Relaxed structures: Fm-3m Ir(111) on P-3m1 PtTe2(0001)

9 cells of Ir(111) on 4 of PtTe2(0001), with [01-1] along [11-20]; the film is strained by −0.6% and −0.6% in the plane and +0.4% along its normal. The learned potential PET-MAD placed the film on the substrate, for up to three pairs of terminations. DFT then relaxed up to 6 Å on each side of the interface, with the rest of the substrate held and the rest of the film rigid, and the same atoms of each slab alone.

The interface (Ir54Pt12Te24), relaxed in r2SCAN+rVV10:
90
Lattice="8.0849 0 0 -4.0424 7.0017 0 0 0 40.32" pbc="T T F"
Te 2.017 1.163 6.723
Te 6.059 1.163 6.723
Te -0.004 4.663 6.723
Te 4.038 4.663 6.723
Pt 2.018 3.496 8.105
Pt 6.06 3.496 8.105
Pt -0.003 6.997 8.105
Pt 4.039 6.997 8.105
Te -0.004 2.33 9.464
Te 4.038 2.33 9.464
Te -2.026 5.831 9.464
Te 2.017 5.831 9.464
Te 2.021 1.167 12.113
Te 6.064 1.167 12.113
Te 0 4.668 12.113
Te 4.042 4.668 12.113
Pt 0 0 13.476
Pt 4.042 0 13.476
Pt -2.021 3.501 13.476
Pt 2.021 3.501 13.476
Te 0 2.334 14.839
Te 4.042 2.334 14.839
Te -2.021 5.835 14.839
Te 2.021 5.835 14.839
Te 2.047 1.154 17.353
Te 6.08 1.237 17.401
Te -0.051 4.621 17.401
Te 4.132 4.618 17.375
Pt 2.042 3.474 18.653
Pt -4.007 7 18.654
Pt 0.008 6.999 18.677
Pt -2.002 3.492 18.855
Te 2.054 5.817 19.939
Te 0.061 2.301 20.238
Te 4.046 2.313 20.234
Te -2 5.845 20.234
Ir 2.027 1.166 22.539
Ir 3.381 3.503 22.549
Ir -3.362 5.827 22.549
Ir 2.028 5.833 22.508
Ir 4.73 1.168 22.552
Ir 7.409 1.165 22.557
Ir -2.014 3.499 22.616
Ir 0.676 3.507 22.557
Ir -0.665 5.826 22.552
Ir 2.021 4.284 24.743
Ir 0.674 6.615 24.74
Ir 3.367 6.614 24.743
Ir 0.679 1.944 24.756
Ir 3.364 1.945 24.758
Ir 6.066 1.95 24.769
Ir -0.674 4.278 24.769
Ir 4.716 4.282 24.773
Ir -2.021 6.62 24.758
Ir 0.665 0.397 26.965
Ir 3.359 0.397 26.965
Ir 6.053 0.399 26.968
Ir -0.677 2.727 26.98
Ir 2.012 2.731 26.965
Ir 4.705 2.729 26.976
Ir -2.03 5.068 26.976
Ir 0.662 5.065 26.968
Ir 3.36 5.065 26.969
Ir -0.676 1.17 29.198
Ir 2.019 1.17 29.198
Ir 4.714 1.17 29.198
Ir -2.023 3.504 29.198
Ir 0.672 3.504 29.198
Ir 3.367 3.504 29.198
Ir -3.371 5.838 29.198
Ir -0.676 5.838 29.198
Ir 2.019 5.838 29.198
Ir 0.674 1.95 31.404
Ir 3.369 1.95 31.404
Ir 6.064 1.95 31.404
Ir -0.673 4.284 31.404
Ir 2.022 4.284 31.404
Ir 4.717 4.284 31.404
Ir -2.021 6.618 31.404
Ir 0.674 6.618 31.404
Ir 3.369 6.618 31.404
Ir 0.675 0.395 33.578
Ir 3.369 0.395 33.578
Ir 6.064 0.395 33.578
Ir -0.673 2.729 33.578
Ir 2.022 2.729 33.578
Ir 4.717 2.729 33.578
Ir -2.02 5.063 33.578
Ir 0.675 5.063 33.578
Ir 3.369 5.063 33.578

The strained slab of Fm-3m Ir(111) alone (Ir54), relaxed in r2SCAN+rVV10:
54
Lattice="8.0849 0 0 -4.0424 7.0017 0 0 0 24" pbc="T T F"
Ir 2.015 1.172 6.505
Ir 4.71 1.172 6.505
Ir 7.405 1.172 6.505
Ir 0.668 3.506 6.505
Ir 3.363 3.506 6.505
Ir 6.058 3.506 6.505
Ir -0.68 5.84 6.505
Ir 2.015 5.84 6.505
Ir 4.71 5.84 6.505
Ir 0.659 1.956 8.68
Ir 3.354 1.956 8.68
Ir 6.049 1.956 8.68
Ir -0.689 4.29 8.68
Ir 2.006 4.29 8.68
Ir 4.701 4.29 8.68
Ir -2.036 6.624 8.68
Ir 0.659 6.624 8.68
Ir 3.354 6.624 8.68
Ir 0.639 0.412 10.895
Ir 3.334 0.412 10.895
Ir 6.029 0.412 10.895
Ir -0.709 2.746 10.895
Ir 1.986 2.746 10.895
Ir 4.681 2.746 10.895
Ir -2.056 5.08 10.895
Ir 0.639 5.08 10.895
Ir 3.334 5.08 10.895
Ir 2.01 1.175 13.12
Ir 4.705 1.175 13.12
Ir 7.4 1.175 13.12
Ir 0.663 3.509 13.12
Ir 3.358 3.509 13.12
Ir 6.053 3.509 13.12
Ir -0.684 5.843 13.12
Ir 2.01 5.843 13.12
Ir 4.705 5.843 13.12
Ir 0.665 1.955 15.326
Ir 3.36 1.955 15.326
Ir 6.055 1.955 15.326
Ir -0.682 4.288 15.326
Ir 2.013 4.288 15.326
Ir 4.708 4.288 15.326
Ir -2.03 6.622 15.326
Ir 0.665 6.622 15.326
Ir 3.36 6.622 15.326
Ir 0.666 0.4 17.499
Ir 3.361 0.4 17.499
Ir 6.056 0.4 17.499
Ir -0.682 2.734 17.499
Ir 2.013 2.734 17.499
Ir 4.708 2.734 17.499
Ir -2.029 5.068 17.499
Ir 0.666 5.068 17.499
Ir 3.361 5.068 17.499
